Relaxed structures from a DFT study of these cases:
- a 2-atom Ti cluster on α-cristobalite SiO2(101) with 4.9 F per nm²
- a single Ti adatom on α-cristobalite SiO2(101) with 4.9 F per nm²
- a 3-atom Ti cluster on α-cristobalite SiO2(101) with 4.9 F per nm²
- a 4-atom Ti cluster on α-cristobalite SiO2(101) with 4.9 F per nm²
- a 5-atom Ti cluster on α-cristobalite SiO2(101) with 4.9 F per nm²
- a 6-atom Ti cluster on α-cristobalite SiO2(101) with 4.9 F per nm²

They can include metastable forms and reference structures, such as a clean host or a free molecule. Learned potentials proposed many of the starting structures, and made any amorphous part.

A slab (F8H8O56Si32Ti2, net moment 2 μB), relaxed in r2SCAN+rVV10 with the first 40 atoms held:
106
Lattice="12.8567 0 0 -2.0524 12.6918 0 0 0 26.7" pbc="T T F"
H 7.08 2.814 2
H 3.353 5.987 2
H -0.375 9.16 2
H 8.755 12.333 2
H 1.73 0.184 2.474
H 10.859 3.357 2.474
H 7.132 6.53 2.474
H 3.405 9.703 2.474
O 5.86 1.102 3.332
O 2.133 4.275 3.332
O 11.262 7.448 3.332
O 7.535 10.621 3.332
Si 6.589 2.542 3.355
Si 2.862 5.715 3.355
Si -0.866 8.888 3.355
Si 8.264 12.061 3.355
Si 2.254 0.294 3.843
O 9.267 0.518 3.774
Si 11.383 3.467 3.843
O 5.539 3.691 3.774
Si 7.656 6.64 3.843
O 1.812 6.864 3.774
Si 3.929 9.813 3.843
O 10.941 10.037 3.774
O 0 2.816 3.898
O 9.129 5.989 3.898
O 5.402 9.162 3.898
O 1.675 12.335 3.898
Si 5.232 0.017 4.345
O 2.383 1.84 4.29
Si 1.505 3.19 4.345
O 11.512 5.013 4.29
Si 10.634 6.363 4.345
O 7.785 8.186 4.29
Si 6.907 9.536 4.345
O 4.058 11.359 4.29
O 7.806 2.578 4.414
O 4.078 5.75 4.414
O 0.351 8.923 4.414
O 9.48 12.096 4.414
Si 9.104 1.719 4.845
Si 5.375 4.891 4.848
Si 1.651 8.067 4.841
Si 10.778 11.238 4.845
O 10.408 2.674 4.866
O 6.68 5.845 4.865
O 2.954 9.021 4.865
O -0.775 12.193 4.865
O 5.262 0.652 5.829
O 1.549 3.808 5.841
O 10.669 6.983 5.841
O 6.925 10.152 5.839
O 8.905 1.123 6.329
O 5.164 4.299 6.332
O 1.445 7.476 6.323
O 10.572 10.648 6.332
Si 4.675 0.382 7.307
O 0.19 2.114 7.297
Si 0.963 3.533 7.315
O 9.316 5.282 7.283
Si 10.073 6.707 7.315
O 5.624 8.444 7.34
Si 6.361 9.882 7.328
O 1.869 11.644 7.285
O 3.627 1.544 7.696
O -0.068 4.716 7.703
O 9.048 7.884 7.715
O 5.321 11.05 7.725
Si 9.487 1.283 7.829
Si 5.758 4.434 7.831
Si 2.043 7.652 7.816
Si -1.686 10.801 7.827
O 10.954 0.618 7.934
O 7.232 3.78 7.899
O 3.5 6.972 7.899
O -0.218 10.14 7.908
O 9.641 2.84 8.233
O 2.2 9.207 8.217
O -1.546 12.358 8.241
Si 12.47 1 8.309
Si 8.738 4.17 8.297
O 5.891 5.986 8.258
Si 5.009 7.329 8.333
Si 1.294 10.532 8.298
O 5.876 0.397 8.385
O 2.136 3.547 8.434
O 11.253 6.7 8.423
O 7.575 9.929 8.391
O 8.482 0.522 8.827
Si 3.474 2.711 8.811
O 4.792 3.621 8.826
Si -0.243 5.92 8.76
O 1.001 6.921 8.801
Si 8.882 9.08 8.791
O 10.18 10.028 8.831
Si 5.139 12.253 8.789
F 12.547 1.596 9.767
F 8.803 4.755 9.755
F 5.057 7.904 9.795
F 1.351 11.111 9.757
F 3.237 2.007 10.199
F -0.362 5.273 10.21
F 8.685 8.474 10.221
F 4.945 11.659 10.225
Ti 1.688 4.366 11.341
Ti 3.082 5.428 12.073

A slab (F8H8O56Si32Ti2), relaxed in r2SCAN+rVV10 with the first 40 atoms held:
106
Lattice="12.8567 0 0 -2.0524 12.6918 0 0 0 26.7" pbc="T T F"
H 7.08 2.814 2
H 3.353 5.987 2
H -0.375 9.16 2
H 8.755 12.333 2
H 1.73 0.184 2.474
H 10.859 3.357 2.474
H 7.132 6.53 2.474
H 3.405 9.703 2.474
O 5.86 1.102 3.332
O 2.133 4.275 3.332
O 11.262 7.448 3.332
O 7.535 10.621 3.332
Si 6.589 2.542 3.355
Si 2.862 5.715 3.355
Si -0.866 8.888 3.355
Si 8.264 12.061 3.355
Si 2.254 0.294 3.843
O 9.267 0.518 3.774
Si 11.383 3.467 3.843
O 5.539 3.691 3.774
Si 7.656 6.64 3.843
O 1.812 6.864 3.774
Si 3.929 9.813 3.843
O 10.941 10.037 3.774
O 0 2.816 3.898
O 9.129 5.989 3.898
O 5.402 9.162 3.898
O 1.675 12.335 3.898
Si 5.232 0.017 4.345
O 2.383 1.84 4.29
Si 1.505 3.19 4.345
O 11.512 5.013 4.29
Si 10.634 6.363 4.345
O 7.785 8.186 4.29
Si 6.907 9.536 4.345
O 4.058 11.359 4.29
O 7.806 2.578 4.414
O 4.078 5.75 4.414
O 0.351 8.923 4.414
O 9.48 12.096 4.414
Si 5.377 4.888 4.848
Si 1.646 8.062 4.848
Si 10.777 11.239 4.85
Si 9.102 1.733 4.858
O 10.428 2.653 4.859
O 6.671 5.856 4.862
O 2.951 9.018 4.868
O -0.772 12.188 4.869
O 5.243 0.615 5.848
O 1.564 3.808 5.834
O 10.727 7.013 5.808
O 6.938 10.135 5.854
O 5.171 4.272 6.319
O 1.426 7.473 6.339
O 8.862 1.263 6.383
O 10.556 10.69 6.358
O 9.407 5.158 7.122
Si 10.071 6.606 7.226
Si 4.678 0.355 7.334
O 0.292 2.04 7.292
Si 0.996 3.5 7.302
O 5.485 8.484 7.284
Si 6.325 9.862 7.321
O 1.868 11.614 7.355
O 9.022 7.812 7.546
O 3.642 1.525 7.737
O -0.106 4.628 7.668
O 5.378 11.091 7.74
Si 5.836 4.431 7.795
Si 1.984 7.601 7.849
O 10.899 0.715 7.88
Si 9.44 1.444 7.885
O 7.301 3.805 7.859
Si 11.095 10.793 7.877
O 3.448 6.947 7.965
O -0.277 10.185 7.983
O 5.884 6.016 8.161
Si 12.407 1.025 8.298
O 11.277 6.738 8.327
Si 4.978 7.323 8.285
O 2.089 9.148 8.298
O 5.88 0.385 8.408
O 2.177 3.577 8.395
O 7.506 9.755 8.435
Si 1.251 10.518 8.36
O -1.706 12.325 8.402
O 9.649 2.937 8.471
Si 8.711 4.479 8.541
Si -0.306 5.845 8.697
Si 8.854 8.926 8.671
Si 3.512 2.75 8.785
O 4.81 3.686 8.811
O 0.993 6.776 8.833
O 10.109 9.914 8.823
Si 5.17 12.287 8.806
O 8.478 0.589 8.867
F 12.388 1.764 9.713
F 5.102 7.88 9.758
F 1.329 11.088 9.824
F -0.546 5.123 10.116
F 8.714 8.102 10.063
F 3.303 2.172 10.231
F 4.986 11.668 10.237
Ti 10.445 3.702 10.433
Ti 8.791 5.842 10.599
F 9.522 4.59 11.956

A slab (F8H8O56Si32Ti2, net moment 2 μB), relaxed in r2SCAN+rVV10 with the first 40 atoms held:
106
Lattice="12.8567 0 0 -2.0524 12.6918 0 0 0 26.7" pbc="T T F"
H 7.08 2.814 2
H 3.353 5.987 2
H -0.375 9.16 2
H 8.755 12.333 2
H 1.73 0.184 2.474
H 10.859 3.357 2.474
H 7.132 6.53 2.474
H 3.405 9.703 2.474
O 5.86 1.102 3.332
O 2.133 4.275 3.332
O 11.262 7.448 3.332
O 7.535 10.621 3.332
Si 6.589 2.542 3.355
Si 2.862 5.715 3.355
Si -0.866 8.888 3.355
Si 8.264 12.061 3.355
Si 2.254 0.294 3.843
O 9.267 0.518 3.774
Si 11.383 3.467 3.843
O 5.539 3.691 3.774
Si 7.656 6.64 3.843
O 1.812 6.864 3.774
Si 3.929 9.813 3.843
O 10.941 10.037 3.774
O 0 2.816 3.898
O 9.129 5.989 3.898
O 5.402 9.162 3.898
O 1.675 12.335 3.898
Si 5.232 0.017 4.345
O 2.383 1.84 4.29
Si 1.505 3.19 4.345
O 11.512 5.013 4.29
Si 10.634 6.363 4.345
O 7.785 8.186 4.29
Si 6.907 9.536 4.345
O 4.058 11.359 4.29
O 7.806 2.578 4.414
O 4.078 5.75 4.414
O 0.351 8.923 4.414
O 9.48 12.096 4.414
Si 9.105 1.721 4.844
Si 5.374 4.893 4.843
Si 10.78 11.24 4.841
O 10.407 2.674 4.867
O 6.682 5.844 4.866
Si 1.646 8.06 4.853
O 2.952 9.018 4.861
O -0.774 12.193 4.866
O 5.265 0.636 5.838
O 1.463 3.84 5.823
O 10.752 7.007 5.816
O 6.944 10.123 5.858
O 8.899 1.146 6.339
O 5.167 4.3 6.329
O 1.433 7.461 6.327
O 10.57 10.657 6.33
O 9.389 5.263 7.188
Si 4.706 0.346 7.324
Si 0.954 3.603 7.343
Si 10.148 6.701 7.266
O 5.543 8.436 7.297
Si 6.349 9.833 7.331
O 1.913 11.603 7.311
O 0.257 2.131 7.376
O 9.037 7.847 7.579
O 3.664 1.495 7.748
Si 9.503 1.291 7.831
Si 5.762 4.458 7.821
O -0.075 4.73 7.836
Si -1.688 10.802 7.822
O 5.363 11.033 7.751
O 10.977 0.652 7.906
O 7.255 3.836 7.879
O 3.449 6.92 7.936
Si 1.968 7.588 7.851
O -0.221 10.148 7.908
Si 8.774 4.195 8.21
O 2.176 9.155 8.23
Si 12.487 1.015 8.339
O 9.626 2.847 8.271
O 2.263 3.62 8.285
O 5.877 6.008 8.254
Si 4.951 7.327 8.311
Si 1.301 10.493 8.308
O -1.567 12.345 8.274
O 5.923 0.38 8.386
O 7.534 9.781 8.444
O 11.219 6.748 8.463
Si 8.908 8.994 8.697
O 8.525 0.508 8.839
Si 3.497 2.733 8.77
O 4.835 3.631 8.837
O 10.158 9.991 8.793
Si 5.181 12.242 8.803
O 0.959 6.892 8.855
Si -0.232 5.781 9.132
F 8.812 4.917 9.656
F 12.505 1.546 9.822
F 5.036 7.917 9.769
F 1.351 11.075 9.769
F 8.877 8.222 10.101
F 3.234 2.178 10.214
F 4.987 11.662 10.246
F 0.826 4.767 10.276
Ti 10.533 6.214 10.457
Ti -0.685 5.124 11.522

A slab (F8H8O56Si32Ti2, net moment 2 μB), relaxed in r2SCAN+rVV10 with the first 40 atoms held:
106
Lattice="12.8567 0 0 -2.0524 12.6918 0 0 0 26.7" pbc="T T F"
H 7.08 2.814 2
H 3.353 5.987 2
H -0.375 9.16 2
H 8.755 12.333 2
H 1.73 0.184 2.474
H 10.859 3.357 2.474
H 7.132 6.53 2.474
H 3.405 9.703 2.474
O 5.86 1.102 3.332
O 2.133 4.275 3.332
O 11.262 7.448 3.332
O 7.535 10.621 3.332
Si 6.589 2.542 3.355
Si 2.862 5.715 3.355
Si -0.866 8.888 3.355
Si 8.264 12.061 3.355
Si 2.254 0.294 3.843
O 9.267 0.518 3.774
Si 11.383 3.467 3.843
O 5.539 3.691 3.774
Si 7.656 6.64 3.843
O 1.812 6.864 3.774
Si 3.929 9.813 3.843
O 10.941 10.037 3.774
O 0 2.816 3.898
O 9.129 5.989 3.898
O 5.402 9.162 3.898
O 1.675 12.335 3.898
Si 5.232 0.017 4.345
O 2.383 1.84 4.29
Si 1.505 3.19 4.345
O 11.512 5.013 4.29
Si 10.634 6.363 4.345
O 7.785 8.186 4.29
Si 6.907 9.536 4.345
O 4.058 11.359 4.29
O 7.806 2.578 4.414
O 4.078 5.75 4.414
O 0.351 8.923 4.414
O 9.48 12.096 4.414
Si 9.105 1.721 4.844
Si 5.374 4.893 4.844
Si 10.78 11.239 4.841
O 10.408 2.673 4.868
O 6.681 5.845 4.867
Si 1.646 8.06 4.853
O 2.952 9.018 4.862
O -0.773 12.193 4.867
O 5.266 0.638 5.838
O 1.46 3.839 5.824
O 10.752 7.013 5.815
O 6.944 10.12 5.86
O 8.897 1.144 6.338
O 5.17 4.298 6.331
O 1.433 7.46 6.327
O 10.568 10.654 6.329
O 9.386 5.25 7.153
Si 4.709 0.343 7.324
Si 0.956 3.597 7.346
Si 10.145 6.687 7.26
O 5.541 8.432 7.299
Si 6.352 9.827 7.335
O 1.918 11.599 7.306
O 0.265 2.122 7.376
O 9.031 7.829 7.586
Si 9.507 1.289 7.828
O 3.665 1.489 7.752
Si 5.765 4.455 7.824
O -0.078 4.716 7.845
Si -1.686 10.793 7.82
O 5.369 11.029 7.758
O 10.98 0.647 7.898
O 7.257 3.834 7.886
O 3.445 6.916 7.939
Si 1.967 7.587 7.851
O -0.217 10.142 7.901
Si 8.781 4.195 8.197
O 2.18 9.153 8.231
Si 12.489 1.007 8.338
O 9.634 2.846 8.264
O 2.268 3.617 8.283
O 5.876 6.005 8.258
Si 4.948 7.323 8.313
Si 1.304 10.491 8.304
O -1.567 12.335 8.278
O 5.927 0.377 8.385
O 7.539 9.771 8.447
O 11.21 6.714 8.46
Si 8.911 8.98 8.699
O 8.529 0.509 8.84
Si 3.499 2.729 8.773
O 4.838 3.625 8.839
O 10.165 9.973 8.789
Si 5.186 12.241 8.806
O 0.947 6.899 8.852
Si -0.233 5.779 9.13
F 8.851 4.933 9.628
F 12.501 1.539 9.821
F 5.032 7.916 9.771
F 1.35 11.075 9.765
F 8.888 8.218 10.111
F 3.234 2.175 10.216
F 0.861 4.77 10.294
F 4.991 11.665 10.251
Ti 10.565 6.233 10.519
Ti -0.662 5.087 11.523

A slab (F8H8O56Si32Ti2, net moment 2 μB), relaxed in r2SCAN+rVV10 with the first 40 atoms held:
106
Lattice="12.8567 0 0 -2.0524 12.6918 0 0 0 26.7" pbc="T T F"
H 7.08 2.814 2
H 3.353 5.987 2
H -0.375 9.16 2
H 8.755 12.333 2
H 1.73 0.184 2.474
H 10.859 3.357 2.474
H 7.132 6.53 2.474
H 3.405 9.703 2.474
O 5.86 1.102 3.332
O 2.133 4.275 3.332
O 11.262 7.448 3.332
O 7.535 10.621 3.332
Si 6.589 2.542 3.355
Si 2.862 5.715 3.355
Si -0.866 8.888 3.355
Si 8.264 12.061 3.355
Si 2.254 0.294 3.843
O 9.267 0.518 3.774
Si 11.383 3.467 3.843
O 5.539 3.691 3.774
Si 7.656 6.64 3.843
O 1.812 6.864 3.774
Si 3.929 9.813 3.843
O 10.941 10.037 3.774
O 0 2.816 3.898
O 9.129 5.989 3.898
O 5.402 9.162 3.898
O 1.675 12.335 3.898
Si 5.232 0.017 4.345
O 2.383 1.84 4.29
Si 1.505 3.19 4.345
O 11.512 5.013 4.29
Si 10.634 6.363 4.345
O 7.785 8.186 4.29
Si 6.907 9.536 4.345
O 4.058 11.359 4.29
O 7.806 2.578 4.414
O 4.078 5.75 4.414
O 0.351 8.923 4.414
O 9.48 12.096 4.414
Si 9.104 1.721 4.849
Si 5.377 4.891 4.847
Si 1.648 8.064 4.846
Si 10.778 11.239 4.847
O 10.41 2.674 4.864
O 6.68 5.848 4.865
O 2.953 9.018 4.867
O -0.773 12.191 4.865
O 5.249 0.631 5.84
O 1.555 3.832 5.827
O 10.662 6.992 5.834
O 6.925 10.155 5.838
O 8.896 1.158 6.342
O 5.19 4.29 6.333
O 1.434 7.464 6.329
O 10.571 10.66 6.337
O 0.258 2.045 7.203
O 9.321 5.245 7.237
Si 4.678 0.328 7.318
Si 0.973 3.496 7.29
Si 10.073 6.681 7.303
O 5.611 8.4 7.269
Si 6.343 9.843 7.312
O 1.883 11.581 7.292
O 3.628 1.481 7.732
O -0.108 4.622 7.71
O 9.037 7.835 7.733
O 5.27 10.972 7.729
Si 9.493 1.252 7.847
Si 5.756 4.432 7.841
Si 2.018 7.591 7.832
Si -1.704 10.787 7.841
O 10.978 0.615 7.857
O 3.49 6.938 7.914
O -0.238 10.121 7.921
O 7.232 3.782 7.96
Si 12.487 0.992 8.251
O 9.653 2.819 8.285
Si 8.751 4.164 8.29
O 5.889 5.982 8.268
Si 5.004 7.323 8.303
O 2.145 9.138 8.275
Si 1.278 10.491 8.316
O -1.555 12.336 8.291
O 5.877 0.35 8.392
O 2.149 3.523 8.391
O 11.272 6.669 8.385
O 7.543 9.868 8.39
O 8.493 0.422 8.779
Si 3.467 2.684 8.797
O 4.755 3.644 8.82
Si -0.268 5.831 8.766
O 1.025 6.781 8.813
Si 8.862 9.042 8.797
O 10.152 10 8.822
Si 5.131 12.187 8.787
F 12.563 1.725 9.662
F 8.937 4.816 9.723
F 5.06 7.94 9.746
F 1.34 11.094 9.764
F 3.267 2.1 10.234
F -0.482 5.202 10.201
F 8.676 8.445 10.232
F 4.942 11.607 10.228
Ti 10.634 2.956 10.812
Ti 9.746 1.79 12.027

A slab (F8H8O56Si32Ti2, net moment 2 μB), relaxed in r2SCAN+rVV10 with the first 40 atoms held:
106
Lattice="12.8567 0 0 -2.0524 12.6918 0 0 0 26.7" pbc="T T F"
H 7.08 2.814 2
H 3.353 5.987 2
H -0.375 9.16 2
H 8.755 12.333 2
H 1.73 0.184 2.474
H 10.859 3.357 2.474
H 7.132 6.53 2.474
H 3.405 9.703 2.474
O 5.86 1.102 3.332
O 2.133 4.275 3.332
O 11.262 7.448 3.332
O 7.535 10.621 3.332
Si 6.589 2.542 3.355
Si 2.862 5.715 3.355
Si -0.866 8.888 3.355
Si 8.264 12.061 3.355
Si 2.254 0.294 3.843
O 9.267 0.518 3.774
Si 11.383 3.467 3.843
O 5.539 3.691 3.774
Si 7.656 6.64 3.843
O 1.812 6.864 3.774
Si 3.929 9.813 3.843
O 10.941 10.037 3.774
O 0 2.816 3.898
O 9.129 5.989 3.898
O 5.402 9.162 3.898
O 1.675 12.335 3.898
Si 5.232 0.017 4.345
O 2.383 1.84 4.29
Si 1.505 3.19 4.345
O 11.512 5.013 4.29
Si 10.634 6.363 4.345
O 7.785 8.186 4.29
Si 6.907 9.536 4.345
O 4.058 11.359 4.29
O 7.806 2.578 4.414
O 4.078 5.75 4.414
O 0.351 8.923 4.414
O 9.48 12.096 4.414
Si 9.109 1.726 4.836
Si 5.373 4.901 4.83
O 10.41 2.68 4.867
O 6.688 5.835 4.868
Si 1.66 8.06 4.859
O 2.944 9.039 4.856
Si 10.771 11.229 4.866
O -0.778 12.187 4.864
O 1.493 3.79 5.848
O 10.71 7.006 5.813
O 6.951 10.196 5.822
O 5.217 0.599 5.86
O 8.903 1.196 6.341
O 5.102 4.329 6.313
O 1.595 7.423 6.342
O 10.521 10.648 6.349
O 5.437 8.558 7.201
Si 6.24 9.961 7.245
Si 4.557 0.38 7.321
Si 0.908 3.562 7.335
O 9.254 5.384 7.252
Si 10.035 6.821 7.256
O 1.637 11.71 7.338
O 0.185 2.112 7.398
O 8.976 8.003 7.494
O 5.283 11.223 7.591
O 3.607 1.64 7.669
O -0.142 4.737 7.697
O 7.173 3.788 7.831
Si 5.713 4.498 7.784
Si 9.432 1.399 7.851
Si 2.087 7.669 7.88
Si 10.961 10.74 7.912
O 10.871 0.72 8.028
O -0.407 10.11 8.047
Si 8.658 4.255 8.207
O 5.983 6.049 8.209
O 3.563 7.095 8.22
O 2.052 9.253 8.169
O 9.595 2.966 8.272
Si 1.117 10.542 8.337
O -1.724 12.304 8.326
Si 12.411 1.011 8.4
O 2.118 3.649 8.405
O 11.206 6.788 8.372
O 5.72 0.369 8.451
Si 5.13 7.543 8.494
O 7.323 9.949 8.478
Si -0.308 5.963 8.745
Si 5.077 12.346 8.731
O 8.336 0.716 8.801
Si 3.438 2.805 8.772
O 4.731 3.773 8.83
O 0.998 6.894 8.795
Si 8.634 8.887 8.88
O 9.904 9.973 8.858
F 8.531 4.957 9.67
F 4.409 9.329 9.703
F 1.244 11.094 9.805
F 12.51 1.59 9.859
Ti 7.181 6.878 9.9
F 3.273 2.178 10.199
F -0.528 5.369 10.183
F 5.08 11.719 10.181
Ti 6.169 9.183 10.304
F 6.983 9.722 11.811

A slab (F8H8O56Si32Ti2, net moment 2 μB), relaxed in PBEsol with the first 40 atoms held:
106
Lattice="12.8567 0 0 -2.0524 12.6918 0 0 0 26.7" pbc="T T F"
H 7.08 2.814 2
H 3.353 5.987 2
H -0.375 9.16 2
H 8.755 12.333 2
H 1.73 0.184 2.474
H 10.859 3.357 2.474
H 7.132 6.53 2.474
H 3.405 9.703 2.474
O 5.86 1.102 3.332
O 2.133 4.275 3.332
O 11.262 7.448 3.332
O 7.535 10.621 3.332
Si 6.589 2.542 3.355
Si 2.862 5.715 3.355
Si -0.866 8.888 3.355
Si 8.264 12.061 3.355
Si 2.254 0.294 3.843
O 9.267 0.518 3.774
Si 11.383 3.467 3.843
O 5.539 3.691 3.774
Si 7.656 6.64 3.843
O 1.812 6.864 3.774
Si 3.929 9.813 3.843
O 10.941 10.037 3.774
O 0 2.816 3.898
O 9.129 5.989 3.898
O 5.402 9.162 3.898
O 1.675 12.335 3.898
Si 5.232 0.017 4.345
O 2.383 1.84 4.29
Si 1.505 3.19 4.345
O 11.512 5.013 4.29
Si 10.634 6.363 4.345
O 7.785 8.186 4.29
Si 6.907 9.536 4.345
O 4.058 11.359 4.29
O 7.806 2.578 4.414
O 4.078 5.75 4.414
O 0.351 8.923 4.414
O 9.48 12.096 4.414
Si 9.107 1.72 4.856
O 10.414 2.675 4.885
Si 5.377 4.892 4.857
O 6.688 5.846 4.883
Si 1.649 8.059 4.866
O 2.958 9.02 4.878
Si 10.783 11.238 4.854
O -0.767 12.195 4.884
O 5.268 0.631 5.849
O 1.468 3.83 5.838
O 10.739 7.004 5.832
O 6.941 10.125 5.866
O 8.897 1.145 6.359
O 5.176 4.302 6.354
O 1.435 7.464 6.35
O 10.572 10.658 6.353
O 9.387 5.261 7.23
Si 4.719 0.35 7.349
Si 10.15 6.702 7.3
O 5.56 8.435 7.344
O 0.269 2.127 7.421
Si 0.967 3.602 7.37
Si 6.358 9.844 7.353
O 1.925 11.603 7.358
O 9.04 7.852 7.634
O 3.668 1.503 7.765
O 5.355 11.041 7.769
O 10.99 0.626 7.919
Si 9.516 1.284 7.854
O 7.265 3.815 7.923
Si 5.775 4.458 7.854
O -0.066 4.733 7.861
Si 1.982 7.589 7.88
O -0.207 10.13 7.932
Si -1.673 10.803 7.85
O 3.464 6.907 7.957
O 9.658 2.84 8.31
O 2.277 3.637 8.323
Si 8.787 4.185 8.263
O 5.906 6.009 8.302
O 2.207 9.156 8.273
O -1.535 12.346 8.318
O 5.938 0.409 8.417
Si 12.494 1.008 8.385
Si 4.963 7.325 8.362
Si 1.312 10.489 8.359
O 11.245 6.745 8.492
O 7.552 9.829 8.464
Si 8.912 9.015 8.747
Si 3.508 2.733 8.808
O 10.181 9.998 8.845
Si 5.188 12.246 8.838
O 8.546 0.506 8.884
O 4.85 3.635 8.887
O 0.978 6.899 8.904
Si -0.213 5.776 9.174
F 8.834 4.885 9.729
F 5.029 7.903 9.834
F 1.345 11.057 9.835
F 12.483 1.524 9.882
F 8.832 8.289 10.18
F 3.245 2.167 10.256
F 0.813 4.779 10.336
F 4.985 11.665 10.288
Ti 10.541 6.247 10.443
Ti -0.73 5.166 11.546

A slab (F8H8O56Si32Ti2, net moment 2 μB), relaxed in rev-vdW-DF2 with the first 40 atoms held:
106
Lattice="12.8567 0 0 -2.0524 12.6918 0 0 0 26.7" pbc="T T F"
H 7.08 2.814 2
H 3.353 5.987 2
H -0.375 9.16 2
H 8.755 12.333 2
H 1.73 0.184 2.474
H 10.859 3.357 2.474
H 7.132 6.53 2.474
H 3.405 9.703 2.474
O 5.86 1.102 3.332
O 2.133 4.275 3.332
O 11.262 7.448 3.332
O 7.535 10.621 3.332
Si 6.589 2.542 3.355
Si 2.862 5.715 3.355
Si -0.866 8.888 3.355
Si 8.264 12.061 3.355
Si 2.254 0.294 3.843
O 9.267 0.518 3.774
Si 11.383 3.467 3.843
O 5.539 3.691 3.774
Si 7.656 6.64 3.843
O 1.812 6.864 3.774
Si 3.929 9.813 3.843
O 10.941 10.037 3.774
O 0 2.816 3.898
O 9.129 5.989 3.898
O 5.402 9.162 3.898
O 1.675 12.335 3.898
Si 5.232 0.017 4.345
O 2.383 1.84 4.29
Si 1.505 3.19 4.345
O 11.512 5.013 4.29
Si 10.634 6.363 4.345
O 7.785 8.186 4.29
Si 6.907 9.536 4.345
O 4.058 11.359 4.29
O 7.806 2.578 4.414
O 4.078 5.75 4.414
O 0.351 8.923 4.414
O 9.48 12.096 4.414
Si 9.106 1.716 4.862
O 10.415 2.675 4.895
Si 5.375 4.889 4.863
O 6.689 5.845 4.893
Si 1.648 8.056 4.872
O 2.96 9.019 4.889
Si 10.781 11.235 4.861
O -0.765 12.194 4.893
O 5.272 0.644 5.848
O 1.466 3.849 5.833
O 10.741 7.012 5.835
O 6.94 10.139 5.864
O 8.889 1.124 6.36
O 5.159 4.283 6.355
O 1.426 7.444 6.352
O 10.563 10.641 6.357
O 9.379 5.25 7.208
Si 4.705 0.348 7.341
Si 10.14 6.697 7.299
O 5.566 8.419 7.32
Si 6.344 9.844 7.345
O 1.922 11.589 7.327
O 0.264 2.115 7.388
Si 0.953 3.602 7.361
O 9.02 7.844 7.638
O 3.639 1.492 7.758
O 5.322 11.03 7.762
O 10.994 0.597 7.915
Si 9.517 1.26 7.856
O 7.263 3.774 7.902
Si 5.773 4.43 7.854
O -0.095 4.721 7.862
Si 1.986 7.568 7.88
O -0.204 10.1 7.927
Si -1.67 10.782 7.854
O 3.47 6.879 7.951
Si 8.785 4.165 8.242
O 9.671 2.824 8.297
O 2.264 3.637 8.319
O 5.921 5.988 8.294
Si 4.974 7.306 8.347
O 2.223 9.142 8.262
Si 1.321 10.474 8.341
O -1.517 12.332 8.309
O 5.918 0.407 8.425
Si 12.503 0.994 8.367
O 11.22 6.728 8.51
O 7.538 9.84 8.463
Si 3.487 2.723 8.809
Si 8.893 9.013 8.752
Si 5.168 12.235 8.841
O 8.537 0.486 8.886
O 4.842 3.614 8.891
O 0.972 6.89 8.908
O 10.175 9.986 8.853
Si -0.221 5.764 9.182
F 8.827 4.878 9.706
F 5.043 7.9 9.818
F 1.359 11.061 9.816
F 12.497 1.534 9.861
F 8.8 8.282 10.187
F 3.213 2.148 10.258
F 0.828 4.747 10.338
F 4.964 11.641 10.291
Ti 10.554 6.246 10.512
Ti -0.708 5.129 11.585

A slab (F8H8O56Si32Ti2, net moment 2 μB), relaxed in PBEsol with the first 40 atoms held:
106
Lattice="12.8567 0 0 -2.0524 12.6918 0 0 0 26.7" pbc="T T F"
H 7.08 2.814 2
H 3.353 5.987 2
H -0.375 9.16 2
H 8.755 12.333 2
H 1.73 0.184 2.474
H 10.859 3.357 2.474
H 7.132 6.53 2.474
H 3.405 9.703 2.474
O 5.86 1.102 3.332
O 2.133 4.275 3.332
O 11.262 7.448 3.332
O 7.535 10.621 3.332
Si 6.589 2.542 3.355
Si 2.862 5.715 3.355
Si -0.866 8.888 3.355
Si 8.264 12.061 3.355
Si 2.254 0.294 3.843
O 9.267 0.518 3.774
Si 11.383 3.467 3.843
O 5.539 3.691 3.774
Si 7.656 6.64 3.843
O 1.812 6.864 3.774
Si 3.929 9.813 3.843
O 10.941 10.037 3.774
O 0 2.816 3.898
O 9.129 5.989 3.898
O 5.402 9.162 3.898
O 1.675 12.335 3.898
Si 5.232 0.017 4.345
O 2.383 1.84 4.29
Si 1.505 3.19 4.345
O 11.512 5.013 4.29
Si 10.634 6.363 4.345
O 7.785 8.186 4.29
Si 6.907 9.536 4.345
O 4.058 11.359 4.29
O 7.806 2.578 4.414
O 4.078 5.75 4.414
O 0.351 8.923 4.414
O 9.48 12.096 4.414
Si 9.093 1.704 4.91
O 10.412 2.657 4.861
Si 5.379 4.89 4.854
O 6.685 5.847 4.881
Si 1.652 8.063 4.857
O 2.961 9.018 4.885
Si 10.78 11.24 4.859
O -0.767 12.196 4.883
O 1.592 3.863 5.822
O 10.715 7.037 5.821
O 5.225 0.621 5.853
O 6.94 10.124 5.858
O 8.817 1.215 6.434
O 5.161 4.304 6.353
O 1.442 7.474 6.357
O 10.595 10.671 6.37
O 9.089 5.539 7.212
Si 4.659 0.291 7.33
O 0.341 2.107 7.263
Si 1.051 3.558 7.31
Si 10.067 6.824 7.283
O 5.687 8.255 7.254
Si 6.312 9.753 7.3
O 1.815 11.565 7.308
O 11.008 0.589 7.587
O 10.018 3.129 7.74
O -0.038 4.679 7.731
O 9.153 8.091 7.673
O 5.101 10.776 7.651
O 3.617 1.443 7.789
O 7.303 3.759 7.845
Si 5.807 4.384 7.84
Si 2.018 7.612 7.869
Si -1.719 10.858 7.889
Si 9.541 1.356 7.954
O 3.483 6.929 7.975
Si 8.837 4.194 8.067
O -0.29 10.109 8.058
Si 12.442 1.004 8.154
Si 5.02 7.266 8.349
O 2.147 9.159 8.327
O -1.496 12.417 8.3
O 5.887 0.269 8.391
O 2.258 3.605 8.392
O 5.884 5.906 8.387
O 11.235 6.674 8.399
Si 1.247 10.496 8.383
O 7.441 9.889 8.458
O 8.568 0.046 8.736
Si 5.075 11.981 8.733
Si 3.515 2.678 8.826
Si -0.279 5.872 8.791
Si 8.843 9.177 8.826
O 4.886 3.526 8.856
O 0.999 6.849 8.877
O 10.06 10.232 8.922
F 12.276 1.69 9.632
F 9.139 4.635 9.621
F 5.09 7.941 9.777
F 1.358 11.115 9.834
Ti 10.297 2.737 9.937
F -0.513 5.235 10.229
F 8.702 8.484 10.236
F 4.838 11.377 10.183
F 3.254 2.148 10.289
Ti 8.763 1.266 10.396
